Relaxed structures: amorphous Ti70Ca24W6

A learned potential made each cell by melting and quenching, and DFT then relaxed it at 0 K.

A cell of the glass, with its volume free (24 Ca, 70 Ti and 6 W atoms), relaxed in r2SCAN:
100
Lattice="13.114 0 0 0 13.114 0 0 0 13.114" pbc="T T T"
Ca 9.492 8.335 0.025
Ti 10.533 5.163 0.109
Ca 5.685 8.258 0.238
Ca 1.632 10.318 0.226
Ti 5.506 0.436 0.377
Ti 2.661 0.305 0.523
Ti 10.592 0.245 0.564
Ti 11.917 2.745 0.631
Ti 6.106 2.949 0.644
Ti 0.855 4.814 0.562
Ca 7.752 11.12 0.836
Ti 3.283 6.343 0.965
Ti 3.367 3.437 1.118
Ti 8.1 1.063 1.69
Ti 11.711 10.609 1.67
Ti 4.528 11.658 1.795
Ti 5.741 5.478 1.874
Ti 1.066 2.107 2.104
Ti 9.25 3.829 2.131
Ti 1.429 7.453 2.19
W 12.567 12.998 2.323
W 11.85 4.846 2.372
Ti 11.888 7.606 2.585
Ti 3.381 9.318 2.57
Ti 4.21 1.056 2.807
Ca 8.76 6.669 2.847
Ti 1.99 12.148 2.909
Ti 10.723 1.745 2.963
Ti 9.625 12.314 3.001
Ti 1.51 4.848 3.094
Ti 6.727 2.721 3.167
Ti 9.836 9.626 3.271
Ti 3.846 6.737 3.625
Ti 0.631 9.65 3.628
Ti 6.603 12.733 3.633
Ti 4.301 4.003 3.666
Ca 6.402 9.199 3.999
Ti 12.697 3.157 4.335
Ti 4.256 11.365 4.383
Ti 2.382 2.496 4.573
Ti 11.819 11.294 4.558
Ti 0.491 0.483 4.705
Ti 8.417 1.092 4.721
Ti 11.165 5.769 4.728
Ti 0.554 6.948 4.744
Ti 9.707 3.466 4.99
Ca 6.791 5.001 5.097
Ti 11.363 8.607 5.13
Ti 5.422 1.863 5.179
Ti 2.831 8.69 5.199
Ti 8.985 11.349 5.29
Ti 10.863 0.44 5.351
Ti 2.772 5.13 5.587
Ti 1.896 11.285 5.714
Ti 3.279 0.393 5.911
Ti 0.307 4.72 6.59
Ca 8.673 7.664 6.606
Ti 0.517 9.273 6.613
Ti 11.556 2.581 6.844
Ti 1.056 1.975 7.005
W 12.027 7.182 6.997
Ca 6.352 12.423 7.015
Ti 3.736 2.838 7.113
Ti 12.859 12.406 7.051
Ca 4.956 6.713 7.236
W 1.892 7.132 7.172
Ti 10.643 5.044 7.335
Ca 7.287 2.962 7.758
Ca 3.882 10.042 7.848
Ca 10.677 10.296 7.765
Ca 9.799 0.506 8.407
Ti 2.202 12.848 8.393
Ti 2.361 5.018 8.535
Ti 12.738 3.558 8.962
Ti 0.151 6.453 9.064
Ti 4.586 1.121 9.283
Ti 13.058 0.58 9.491
Ti 4.553 3.838 9.548
Ti 2.174 2.462 9.654
Ca 7.445 9.958 9.742
Ca 0.743 10.298 9.681
Ca 10.416 7.385 9.895
Ca 9.643 4.014 10.115
Ca 6.819 6.391 10.256
Ca 3.198 7.535 10.594
W 2.12 0.102 11.015
Ti 6.509 3.237 11.139
Ca 7.672 0.379 11.17
Ti 11.511 1.745 11.3
Ti 12.659 4.438 11.35
Ca 10.939 11.286 11.295
Ca 4.486 11.355 11.327
Ti 2.472 4.627 11.415
Ti 3.941 2.159 11.777
Ti 1.104 2.358 12.205
W 4.959 4.908 12.504
Ca 12.974 7.515 12.458
Ti 9.244 2.629 12.788
Ti 0.05 13.099 12.828
Ti 7.733 4.968 13.081

A cell of the glass, with its volume free (24 Ca, 70 Ti and 6 W atoms), relaxed in r2SCAN:
100
Lattice="13.1356 0 0 0 13.1356 0 0 0 13.1356" pbc="T T T"
Ca 1.983 6.889 0.434
Ca 10.157 8.71 0.426
Ti 11.962 12.829 0.656
Ca 9.29 1.743 0.869
Ti 9.733 11.705 1.738
Ca 12.458 3.815 1.92
Ca 6.675 9.808 1.897
Ca 5.113 0.051 2.412
Ca 2.259 10.368 2.383
Ca 1.407 0.871 2.467
Ca 9.435 5.959 2.466
Ca 3.343 3.842 2.58
Ca 5.299 6.787 2.61
Ti 12.205 11.004 2.655
Ca 12.739 7.686 2.855
Ti 11.206 0.49 3.055
Ca 6.971 3.485 3.281
Ti 9.888 9.449 3.471
Ti 8.483 0.236 3.808
Ti 9.993 2.662 4.358
Ti 7.644 10.697 4.521
Ti 1.27 5.362 4.608
Ti 2.732 7.895 4.562
Ti 7.948 7.926 4.602
Ti 4.643 10.176 4.736
W 10.432 11.69 4.683
Ti 12.652 2.596 4.893
W 11.756 5.112 4.923
Ti 0.02 12.732 4.956
Ti 4.845 1.911 5.273
Ti 9.246 5.208 5.338
W 10.576 7.533 5.317
Ti 2.968 13 5.31
Ti 2.218 2.657 5.378
Ti 12.27 9.858 5.375
Ti 5.934 12.556 5.369
Ti 3.868 5.251 5.479
Ti 1.911 10.379 5.525
Ti 6.615 5.649 5.744
Ti 5.294 7.814 5.727
Ti 7.713 1.836 5.765
W 10.756 0.719 6.056
Ti 13.129 7.426 6.133
W 9.45 9.779 6.271
Ti 8.448 12.225 6.69
Ti 10.867 3.223 6.969
Ti 0.198 4.551 6.975
Ti 6.612 10.049 6.983
W 0.493 1.614 7.073
Ti 2.327 6.96 7.074
Ti 5.459 3.499 7.309
Ti 8.284 7.403 7.291
Ti 11.73 11.623 7.326
Ti 1.361 12.192 7.348
Ti 8.176 4.156 7.404
Ti 3.852 9.412 7.418
Ti 3.366 1.477 7.639
Ti 10.803 5.817 7.6
Ti 6.145 0.951 7.71
Ti 2.736 4.324 7.723
Ti 4.283 12.049 7.652
Ti 4.893 5.974 8.042
Ti 11.197 8.791 7.973
Ti 8.988 1.415 8.128
Ti 0.757 9.369 8.145
Ti 11.766 0.996 8.806
Ti 8.568 9.684 8.922
Ti 13.078 6.861 8.954
Ti 5.932 8.149 8.98
Ti 9.973 12.101 9.144
Ti 1.478 2.688 9.407
Ti 12.277 4.079 9.384
Ti 7.335 5.728 9.4
Ti 7.477 12.301 9.358
Ti 1.45 0.323 9.497
Ti 5.434 10.512 9.511
Ti 9.589 3.95 9.609
Ti 2.813 7.839 9.582
Ti 2.461 10.763 9.558
Ti 4.168 3.604 9.733
Ti 7.01 2.902 9.75
Ti 9.853 7.082 9.786
Ti 12.729 11.455 10.138
Ti 1.727 5.255 10.156
Ca 4.577 0.429 10.532
Ti 11.106 9.363 10.644
Ti 9.176 1.131 10.692
Ti 0.715 8.853 10.893
Ca 7.571 8.681 11.637
Ca 12.193 1.913 11.713
Ca 4.951 6.054 11.658
Ti 10.308 11.66 11.846
Ca 12.027 6.037 11.957
Ca 3.997 9.624 12.241
Ca 8.547 5.006 12.303
Ca 2.233 3.032 12.433
Ca 7.213 12.193 12.503
Ca 1.828 12.445 12.471
Ti 12.576 10.331 12.819
Ca 5.887 2.748 12.879

A cell of the glass, with its volume free (24 Ca, 70 Ti and 6 W atoms), relaxed in r2SCAN:
100
Lattice="13.1299 0 0 0 13.1299 0 0 0 13.1299" pbc="T T T"
Ca 1.676 10.678 0.012
Ti 6.26 5.237 0.319
Ca 12.857 0.765 0.408
Ti 12.964 3.874 0.497
Ti 10.912 5.86 0.601
Ti 12.865 7.915 0.558
Ca 5.882 12.909 1.015
Ca 11.141 10.59 1.055
Ti 4.659 3.25 1.375
Ti 10.231 3.249 1.497
Ti 3.845 5.987 1.638
Ti 7.381 3.131 1.666
Ti 0.995 5.918 1.914
Ti 6.408 7.306 1.897
Ti 9.921 7.904 2.019
Ti 8.621 5.525 2.339
Ti 2.168 3.711 2.382
Ca 7.754 10.315 2.403
Ti 2.111 8.155 2.516
Ti 11.671 4.93 2.895
Ca 2.992 0.619 2.957
Ca 9.475 0.183 3.231
Ca 4.366 10.32 3.176
W 6.188 4.979 3.353
Ti 12.545 7.816 3.364
Ti 6.36 1.511 3.647
Ca 12.758 2.139 3.689
Ca 0.333 11.074 3.668
Ti 8.639 3.307 4.036
Ti 4.288 3.317 4.142
Ti 8 7.862 4.145
Ti 2.884 5.888 4.21
Ti 5.108 7.472 4.2
Ti 10.434 9.288 4.33
Ti 10.252 6.633 4.519
W 6.524 12.142 4.804
Ti 0.218 5.646 4.857
Ti 10.775 4.122 5.42
Ti 1.353 8.215 5.37
Ti 2.061 3.628 5.537
Ti 7.944 5.546 5.638
Ti 8.762 11.044 5.713
W 6.521 3.265 5.779
Ti 4.951 1.019 5.937
Ti 7.767 0.821 5.985
Ti 5.065 5.642 6.043
Ti 6.398 9.684 5.966
Ca 3.297 11.055 6.239
Ca 11.115 0.842 6.483
W 12.173 7.362 6.48
Ca 1.547 0.811 6.623
Ti 9.378 8.332 6.673
Ti 3.866 8.077 6.782
Ti 12.897 3.836 6.867
Ti 2.08 5.91 6.977
Ca 12.107 10.489 7.045
Ti 8.89 3.18 7.084
W 4.271 3.427 7.284
Ti 6.049 12.127 7.41
Ti 6.669 7.505 7.532
Ti 10.096 5.67 7.673
Ti 6.95 4.836 8.106
Ti 1.253 8.185 8.153
Ti 7.998 9.976 8.261
Ti 6.463 2.038 8.365
Ti 1.956 3.592 8.549
Ti 5.34 9.685 8.541
Ti 3.924 1.181 8.666
Ti 4.375 6.064 8.681
Ti 12.913 5.802 8.764
Ti 11.365 3.417 8.915
Ti 11.185 7.919 8.983
Ca 9.008 0.031 9.087
Ca 2.214 11.159 9.498
Ti 8.604 7.394 9.592
Ca 12.962 0.866 9.803
Ti 8.889 3.347 9.788
Ti 4.402 3.69 9.967
W 2.087 5.911 10.136
Ti 3.368 8.213 10.055
Ti 10.382 5.588 10.436
Ti 6.175 7.817 10.409
Ca 11.652 10.818 10.647
Ca 5.609 12.145 10.554
Ti 7.02 5.275 10.726
Ti 0.471 8.204 10.698
Ti 0.57 3.724 10.804
Ti 4.42 6.081 11.554
Ca 6.441 2.326 11.729
Ti 11.139 3.279 11.683
Ca 8.225 10.189 11.736
Ti 12.816 5.96 11.777
Ti 10.789 7.909 11.886
Ca 2.854 1.315 11.972
Ca 9.351 0.661 12.607
Ti 8.868 4.562 12.552
Ti 8.067 7.162 12.607
Ti 2.101 7.066 12.703
Ti 2.624 4.388 12.811
Ca 4.77 9.11 12.921

A cell of the glass, with its volume free (24 Ca, 70 Ti and 6 W atoms), relaxed in r2SCAN:
100
Lattice="13.2133 0 0 0 13.2133 0 0 0 13.2133" pbc="T T T"
Ti 3.921 0.385 0.075
Ti 12.507 1.86 0.191
Ti 4.603 3.026 0.391
Ti 10.896 6.282 0.595
Ca 9.63 9.212 0.834
Ti 7.34 2.717 0.992
Ti 3.045 5.264 1.165
Ca 12.727 11.789 1.207
Ca 9.585 0.507 1.381
Ca 6.58 11.385 1.536
Ti 8.443 5.399 1.697
Ti 2.106 1.083 1.886
Ti 11.012 3.853 1.998
Ti 0.587 4.091 2.034
Ti 5.715 4.894 2.046
Ca 2.973 11.292 2.217
Ti 5.454 1.052 2.25
Ti 3.273 3.289 2.836
Ti 12.625 6.319 2.819
Ca 2.972 7.893 2.935
Ti 12.818 1.648 2.98
Ca 6.831 8.008 3.137
Ti 8.494 3.174 3.311
Ti 10.164 6.797 3.453
Ca 12.704 9.413 3.872
Ti 5.787 3.074 4.112
Ti 7.546 0.672 4.24
Ti 3.597 0.798 4.243
Ti 11.706 12.642 4.317
W 1.029 13.165 4.25
Ti 10.23 1.728 4.425
W 12.315 4.038 4.372
Ti 4.218 5.272 4.502
Ti 7.392 5.404 4.541
Ti 1.381 5.466 4.472
Ca 9.143 10.779 4.47
Ti 1.499 2.761 4.859
Ca 5.488 11.338 4.988
Ti 9.951 4.73 5.203
Ti 12.087 6.588 5.57
Ti 1.956 11.287 5.557
Ti 12.466 1.657 5.868
Ti 8.08 2.772 5.917
Ti 9.217 7.229 5.955
Ti 5.526 1.171 6.238
W 3.731 3.087 6.176
Ca 2.117 8.268 6.234
Ti 2.245 0.62 6.606
Ti 5.656 4.749 6.7
Ca 5.886 7.85 6.68
Ti 10.366 0.122 6.761
Ti 13.022 12.314 6.83
Ti 13.024 4.347 6.876
W 7.718 0.487 7.015
Ti 2.582 5.248 7.058
Ca 11.397 9.536 7.237
Ti 10.418 3.115 7.38
Ti 8.183 5.062 7.471
Ca 8.196 10.974 7.993
Ti 10.548 5.968 8.103
Ca 4.198 11.263 8.171
Ti 1.588 2.713 8.254
Ti 6.764 2.84 8.442
Ti 4.066 1.317 8.623
Ti 0.926 10.656 8.647
Ti 12.198 1.368 8.661
Ca 0.212 7.078 8.899
Ti 4.102 4.243 9.003
W 11.868 12.067 9.024
Ti 9.144 1.347 9.052
Ti 1.467 0.053 9.319
Ti 6.524 0.309 9.509
Ti 11.984 4.096 9.527
Ca 8.416 7.874 9.498
Ca 3.779 7.546 9.663
Ti 6.375 5.27 9.949
Ti 8.948 4.212 10.066
Ti 1.581 4.604 10.29
W 2.973 2.37 10.805
Ti 4.141 13.074 10.803
Ti 0.358 2.191 10.874
Ti 5.544 2.614 10.937
Ca 11.668 9.425 10.938
Ti 10.83 2.202 11.148
Ti 10.912 6.032 11.094
Ca 6.2 10.488 11.294
Ca 9.432 12.198 11.324
Ti 12.632 12.787 11.26
Ti 8.126 1.932 11.387
Ti 4.051 4.872 11.704
Ca 2.254 10.509 11.76
Ti 8.501 6.475 12.319
Ti 1.535 0.359 12.488
Ti 6.378 0.54 12.639
Ti 12.557 4.398 12.593
Ti 6.735 4.568 12.579
Ti 9.714 4.133 12.802
Ca 0.925 7.149 12.864
Ti 1.893 3.135 13.106
Ca 5.322 7.524 13.168

A cell of the glass, with its volume free (24 Ca, 70 Ti and 6 W atoms), relaxed in r2SCAN:
100
Lattice="13.1401 0 0 0 13.1401 0 0 0 13.1401" pbc="T T T"
Ti 2.517 4.628 0.099
Ti 2.064 7.993 0.139
Ca 0.102 13.036 0.088
Ca 12.603 3.7 0.319
Ti 5.043 11.498 0.337
W 5.799 4.98 0.61
Ti 9.486 7.906 0.616
Ti 5.025 8.697 0.595
Ti 2.249 10.602 0.723
Ti 5.466 1.843 0.775
W 3.341 13.138 1.026
Ca 9.688 2.22 1.143
Ti 11.484 6.423 1.301
Ca 10.54 10.715 1.308
Ti 1.043 6.147 1.898
Ti 3.868 6.33 1.859
Ti 13.077 8.747 2.006
Ti 4.146 3.612 2.087
Ti 7.653 9.248 2.106
Ca 7.423 12.715 2.163
Ti 7.068 3.5 2.339
Ti 6.505 6.882 2.349
Ti 8.972 5.681 2.404
Ti 2.575 8.46 2.554
Ca 1.472 2.175 2.711
Ti 9.913 7.961 3.528
Ca 4.822 10.458 3.528
Ca 11.49 0.167 3.67
Ca 11.441 3.976 3.715
Ti 12.552 6.825 3.83
Ca 1.196 11.262 3.773
Ti 5.538 4.928 4.031
Ca 4.71 1.348 4.119
Ti 2.628 5.285 4.061
Ti 4.393 7.428 4.589
Ti 7.163 7.93 4.594
Ca 8.553 1.891 4.894
Ti 1.667 7.741 5.006
Ca 9.122 10.61 4.983
Ti 8.16 5.287 5.199
Ti 12.172 9.083 5.221
Ti 10.833 6.578 5.821
Ti 0.597 5.216 5.937
W 3.714 3.988 6.012
Ca 1.049 1.857 6.064
Ti 6.266 3.468 6.244
Ca 6.331 12.046 6.403
Ti 5.774 6.117 6.604
Ti 8.514 7.711 6.582
Ca 2.794 12.097 6.73
Ti 5.785 8.749 6.866
W 2.726 6.223 7.14
Ti 2.918 8.902 7.177
Ca 11.39 12.354 7.172
Ca 11.065 3.503 7.33
Ti 13.107 7.479 7.251
Ti 4.688 1.763 7.408
Ti 10.819 8.881 7.584
Ti 0.301 9.911 7.847
Ti 7.817 4.581 8.053
Ti 1.995 3.863 8.19
Ca 8.283 1.03 8.36
Ti 4.779 4.423 8.531
Ti 10.231 6.411 8.547
Ti 7.277 7.248 8.847
Ti 4.882 10.02 8.891
Ca 8.156 10.311 8.947
Ti 4.489 7.274 9.036
Ti 0.002 5.504 9.154
Ti 4.726 12.928 9.194
Ti 2.275 10.758 9.41
Ca 0.738 0.461 9.558
Ti 1.794 7.942 9.569
Ti 3.428 2.061 9.797
Ti 6.16 2.585 9.806
Ti 12.163 8.072 9.852
W 2.822 5.334 10.178
Ti 8.999 4.787 10.341
Ti 6.384 5.373 10.617
Ca 11.015 2.424 10.66
Ca 11.133 11.042 10.709
Ti 9.241 7.658 10.923
W 6.091 8.535 10.856
Ti 1.283 3.509 10.971
Ti 5.735 11.286 10.956
Ti 11.3 5.873 11.277
Ti 3.572 9.36 11.425
Ti 0.897 9.863 11.511
Ti 3.024 12.278 11.62
Ti 0.8 6.265 11.748
Ca 8.194 0.088 11.845
Ti 5.056 0.772 11.77
Ti 4.538 3.636 11.754
Ti 4.273 6.615 12.031
Ti 7.281 3.337 12.336
Ti 12.045 8.246 12.538
Ti 7.186 7.029 12.707
Ti 7.613 9.85 12.661
Ti 2.715 1.924 12.861
Ti 9.234 5.222 12.934

A cell of the glass, with its volume free (24 Ca, 70 Ti and 6 W atoms), relaxed in r2SCAN:
100
Lattice="13.2335 0 0 0 13.2335 0 0 0 13.2335" pbc="T T T"
Ca 9.36 11.357 0.117
Ti 3.39 3.265 0.486
Ti 1.914 9.574 0.623
W 6.566 12.446 0.665
Ti 3.716 0.389 0.946
Ti 7.841 1.429 0.961
W 6.583 8.125 1.004
Ca 12.353 6.987 1.136
Ca 8.545 4.828 1.155
Ti 2.024 6.536 1.402
Ti 4.419 10.949 1.539
Ti 1.038 0.98 1.633
Ca 11.108 1.955 1.644
Ti 0.831 3.822 1.839
Ti 5.642 5.925 1.753
Ti 4.061 8.193 1.775
Ti 5.691 3.121 1.962
Ti 6.965 10.531 2.471
Ca 12.16 11.243 2.484
Ti 1.977 11.741 2.456
Ti 3.455 4.676 2.813
Ca 9.295 8.265 2.788
Ti 6.023 0.273 2.865
Ti 8.625 12.833 2.864
W 3.031 1.887 3.088
Ti 7.93 2.227 3.411
Ti 1.389 8.545 3.365
Ti 6.127 8.023 3.644
Ti 1.24 5.813 3.966
Ca 11.255 4.78 4.064
Ti 6.189 5.056 4.128
Ti 3.747 9.755 4.079
Ti 3.821 12.739 4.074
Ti 1.111 0.313 4.381
Ti 1.019 3.085 4.43
W 3.756 6.921 4.422
Ti 5.371 2.396 4.577
Ti 1.105 10.851 5.018
Ti 5.918 11.208 5.031
Ti 7.499 0.429 5.198
Ca 11.058 0.879 5.174
Ti 3.416 4.356 5.527
Ca 8.966 10.699 5.524
Ca 12.223 8.254 5.737
Ti 3.104 1.656 5.871
Ti 2.122 8.541 6.025
Ti 5.42 8.572 6.153
Ti 3.4 11.401 6.343
Ca 8.536 7.201 6.407
Ca 8.324 3.398 6.609
Ti 5.707 5.713 6.584
Ti 1.33 5.808 6.722
Ti 5.224 0.116 6.766
Ti 1.294 0.014 7.173
Ti 5.297 2.849 7.213
Ti 1.19 2.938 7.206
Ti 3.613 6.783 7.46
Ca 11.731 4.856 7.558
Ti 5.835 10.883 7.776
Ti 1.4 10.673 8.073
W 3.273 4.122 8.232
Ca 11.698 11.332 8.191
Ca 8.266 0.063 8.302
Ti 3.284 1.415 8.686
Ca 11.592 1.672 8.69
Ti 5.93 7.698 8.715
Ti 1.4 7.87 8.758
Ti 3.647 9.22 8.784
W 3.49 11.904 9.011
Ti 5.458 5.137 9.461
Ca 11.726 7.619 9.544
Ti 1.357 5.257 9.603
Ca 8.597 9.801 9.589
Ti 5.48 13.215 9.587
Ca 8.471 5.374 9.685
Ti 5.837 2.595 9.904
Ti 1.174 12.885 9.889
Ti 1.175 2.516 9.967
Ti 3.628 6.857 10.299
Ti 5.621 10.163 10.328
Ti 1.979 10.197 10.815
Ti 3.477 3.678 11.023
Ca 8.672 2.128 11.284
Ti 3.034 0.873 11.422
Ti 6.972 12.473 11.435
Ti 6.15 7.202 11.646
Ca 11.712 4.323 11.651
Ca 12.011 0.275 11.933
Ti 1.507 7.514 11.868
Ca 12.408 9.99 11.911
Ti 4.203 11.731 11.903
Ti 5.988 4.187 12.218
Ti 3.986 8.828 12.234
Ti 5.549 1.553 12.448
Ca 9.204 7.774 12.391
Ti 1.055 2.346 12.606
Ti 1.457 4.919 12.582
Ti 6.456 10.053 12.758
Ti 3.982 5.974 12.85
Ti 1.66 12.155 12.996
